Relaxed structures: R-3m KNdS2(0001) on I41/amd TbPO4(100)

6 cells of KNdS2(0001) on 2 of TbPO4(100), with [1-100] along [010]; the film is strained by −3.5% and −4.8% in the plane and +3.8% along its normal. The learned potential PET-MAD placed the film on the substrate, for up to three pairs of terminations. DFT then relaxed up to 6 Å on each side of the interface, with the rest of the substrate held and the rest of the film rigid, and the same atoms of each slab alone.

The interface (18 K, 18 Nd, 96 O, 24 P, 36 S and 24 Tb atoms), relaxed in r2SCAN+rVV10:
216
Lattice="0 6.8821 0 -12.0798 0 0 0 0 57.6" pbc="T T F"
O -6.562 0 6.79
O -0.522 0 6.79
O -7.031 3.44 6.791
O -0.991 3.44 6.791
P -7.572 0 7.911
P -1.532 0 7.911
O -8.578 1.188 7.9
O -2.538 1.188 7.9
O -11.053 2.253 7.9
O -5.013 2.253 7.9
P -12.059 3.441 7.91
P -6.02 3.441 7.91
O -11.055 4.63 7.896
O -5.015 4.63 7.896
O -8.577 5.694 7.898
O -2.537 5.694 7.898
Tb -10.669 0 8.028
Tb -4.629 0 8.028
Tb -8.964 3.442 8.03
Tb -2.924 3.442 8.03
O -6.915 3.442 9.198
O -0.875 3.442 9.198
O -6.676 6.881 9.197
O -0.636 6.881 9.197
O -9.593 3.443 10.21
O -3.553 3.443 10.21
O -10.039 6.881 10.21
O -3.999 6.881 10.21
P -9.066 0 11.408
Tb -6.057 0.001 11.409
P -3.026 0 11.408
Tb -0.017 0.001 11.409
O -8.111 1.207 11.411
O -2.071 1.207 11.411
O -11.52 2.235 11.411
O -5.48 2.235 11.411
P -10.565 3.442 11.409
Tb -7.534 3.442 11.408
P -4.525 3.442 11.409
Tb -1.494 3.442 11.408
O -11.521 4.648 11.413
O -5.481 4.648 11.413
O -8.109 5.676 11.412
O -2.07 5.676 11.412
O -10.015 0 12.617
O -3.975 0 12.617
O -9.614 3.441 12.617
O -3.574 3.441 12.617
O -6.594 0 13.649
O -0.555 0 13.649
O -6.995 3.441 13.649
O -0.955 3.441 13.649
Tb -10.57 0 14.853
P -7.55 0 14.853
Tb -4.53 0 14.853
P -1.51 0 14.853
O -8.505 1.205 14.853
O -2.465 1.205 14.853
O -11.124 2.236 14.853
O -5.085 2.236 14.853
Tb -9.06 3.441 14.853
P -6.04 3.441 14.853
Tb -3.02 3.441 14.853
P 0 3.441 14.853
O -11.124 4.646 14.853
O -5.085 4.646 14.853
O -8.505 5.677 14.853
O -2.465 5.677 14.853
O -6.594 0 16.058
O -0.555 0 16.058
O -6.995 3.441 16.058
O -0.955 3.441 16.058
O -10.015 0 17.09
O -3.975 0 17.09
O -9.614 3.441 17.09
O -3.574 3.441 17.09
P -9.06 0 18.294
Tb -6.04 0 18.294
P -3.02 0 18.294
Tb 0 0 18.294
O -8.104 1.205 18.294
O -2.064 1.205 18.294
O -11.525 2.236 18.294
O -5.485 2.236 18.294
P -10.57 3.441 18.294
Tb -7.55 3.441 18.294
P -4.53 3.441 18.294
Tb -1.51 3.441 18.294
O -11.525 4.646 18.294
O -5.485 4.646 18.294
O -8.104 5.677 18.294
O -2.064 5.677 18.294
O -10.015 0 19.499
O -3.975 0 19.499
O -9.614 3.441 19.499
O -3.574 3.441 19.499
O -6.594 0 20.531
O -0.555 0 20.531
O -6.995 3.441 20.531
O -0.955 3.441 20.531
Tb -10.553 0.001 21.743
P -7.539 0 21.744
Tb -4.513 0.002 21.748
P -1.5 0.001 21.744
O -8.495 1.208 21.742
O -2.455 1.209 21.742
O -11.135 2.233 21.743
O -5.095 2.234 21.743
Tb -9.077 3.44 21.749
P -6.052 3.441 21.746
Tb -3.038 3.441 21.744
P -0.011 3.441 21.744
O -11.135 4.649 21.747
O -5.095 4.65 21.748
O -8.495 5.674 21.747
O -2.456 5.675 21.747
O -6.571 0.003 22.949
O -0.533 0.002 22.948
O -0.979 3.44 22.948
O -7.019 3.439 22.951
O -9.935 0.017 23.965
O -3.891 0.024 23.974
O -9.698 3.42 23.972
O -3.655 3.426 23.969
P -9.042 0.009 25.249
Tb -7.633 3.455 25.167
Tb -1.598 3.46 25.151
O -8.051 5.695 25.248
Tb -11.993 6.868 25.153
Tb -5.957 6.869 25.157
P -3.002 0.017 25.262
O -8.028 1.191 25.286
O -1.981 1.194 25.298
O -11.608 2.251 25.293
O -5.563 2.251 25.288
P -10.59 3.431 25.258
P -4.547 3.432 25.254
O -11.58 4.628 25.255
O -5.536 4.63 25.253
O -2.014 5.699 25.261
O -10.045 0.032 26.377
O -4.009 0.041 26.387
O -9.583 3.413 26.382
O -3.545 3.404 26.384
K -9.125 1.663 28.577
K -4.8 1.747 28.582
K -0.98 1.706 28.706
S -6.974 2.858 30.342
S -4.947 6.309 30.444
S -11.033 2.858 30.468
S -2.922 2.872 30.498
S -8.986 6.297 30.467
S -0.929 6.282 30.46
Nd -6.971 0.548 32.033
Nd -8.98 4.009 32.021
Nd -4.975 4.019 32.029
Nd -10.989 0.534 32.089
Nd -2.953 0.535 32.094
Nd -0.929 4.012 32.106
S -8.972 1.711 33.665
S -4.972 1.714 33.665
S -0.931 1.689 33.698
S -10.978 5.117 33.69
S -6.976 5.129 33.652
S -2.968 5.119 33.689
K -10.999 2.826 35.823
K -6.973 2.826 35.823
K -2.946 2.826 35.823
K -8.986 6.267 35.823
K -4.96 6.267 35.823
K -0.933 6.267 35.823
S -11 0.539 37.972
S -6.973 0.539 37.972
S -2.946 0.539 37.972
S -8.986 3.98 37.972
S -4.96 3.98 37.972
S -0.933 3.98 37.972
Nd -8.987 1.679 39.605
Nd -4.96 1.679 39.605
Nd -0.934 1.679 39.605
Nd -11 5.12 39.605
Nd -6.973 5.12 39.605
Nd -2.947 5.12 39.605
S -10.999 2.819 41.239
S -6.973 2.819 41.239
S -2.946 2.819 41.239
S -8.986 6.261 41.239
S -4.959 6.261 41.239
S -0.933 6.261 41.239
K -10.999 0.532 43.387
K -6.973 0.532 43.387
K -2.946 0.532 43.387
K -8.986 3.973 43.387
K -4.96 3.973 43.387
K -0.933 3.973 43.387
S -8.987 1.655 45.494
S -4.96 1.655 45.494
S -0.934 1.655 45.494
S -11.001 5.127 45.491
S -6.974 5.127 45.491
S -2.947 5.127 45.491
Nd -11.002 2.819 47.149
Nd -6.976 2.819 47.149
Nd -2.949 2.819 47.149
Nd -8.989 6.235 47.187
Nd -4.963 6.235 47.187
Nd -0.936 6.235 47.187
S -8.986 3.942 48.818
S -4.96 3.942 48.818
S -0.933 3.942 48.818
S -11 0.508 48.856
S -6.974 0.508 48.856
S -2.947 0.508 48.856
K -8.987 1.664 50.69
K -4.96 1.664 50.69
K -0.934 1.664 50.69

The strained slab of R-3m KNdS2(0001) alone (18 K, 18 Nd and 36 S atoms), relaxed in r2SCAN+rVV10:
72
Lattice="0 6.8821 0 -12.0798 0 0 0 0 35.84" pbc="T T F"
K -8.995 1.692 6.935
K -4.966 1.69 6.935
K -0.941 1.69 6.936
S -11.008 2.849 8.742
S -6.981 2.849 8.742
S -2.954 2.849 8.743
S -8.995 6.291 8.774
S -4.967 6.29 8.775
S -0.941 6.29 8.776
Nd -11.008 0.53 10.389
Nd -6.981 0.53 10.388
Nd -2.955 0.53 10.389
Nd -8.994 4.004 10.358
Nd -4.968 4.004 10.36
Nd -0.941 4.004 10.36
S -8.994 1.699 11.989
S -4.968 1.699 11.99
S -0.941 1.699 11.99
S -11.007 5.11 11.986
S -6.981 5.11 11.986
S -2.955 5.109 11.987
K -11.008 2.818 14.139
K -6.982 2.818 14.139
K -2.955 2.818 14.139
K -8.995 6.259 14.139
K -4.968 6.259 14.139
K -0.942 6.259 14.139
S -11.008 0.53 16.288
S -6.982 0.53 16.288
S -2.955 0.53 16.288
S -8.995 3.971 16.288
S -4.968 3.971 16.288
S -0.942 3.971 16.288
Nd -8.995 1.671 17.921
Nd -4.969 1.671 17.921
Nd -0.942 1.671 17.921
Nd -11.009 5.112 17.921
Nd -6.982 5.112 17.921
Nd -2.956 5.112 17.921
S -11.008 2.811 19.556
S -6.981 2.811 19.556
S -2.955 2.811 19.556
S -8.995 6.252 19.556
S -4.968 6.252 19.556
S -0.941 6.252 19.556
K -11.008 0.524 21.703
K -6.982 0.524 21.703
K -2.955 0.524 21.703
K -8.995 3.965 21.703
K -4.968 3.965 21.703
K -0.942 3.965 21.703
S -8.996 1.646 23.81
S -4.969 1.646 23.81
S -0.943 1.646 23.81
S -11.009 5.119 23.807
S -6.983 5.119 23.807
S -2.956 5.119 23.807
Nd -11.011 2.811 25.465
Nd -6.985 2.811 25.465
Nd -2.958 2.811 25.465
Nd -8.998 6.226 25.503
Nd -4.972 6.226 25.503
Nd -0.945 6.226 25.503
S -8.995 3.934 27.134
S -4.969 3.934 27.134
S -0.942 3.934 27.134
S -11.009 0.5 27.172
S -6.982 0.5 27.172
S -2.956 0.5 27.172
K -8.995 1.656 29.006
K -4.969 1.656 29.006
K -0.942 1.656 29.006
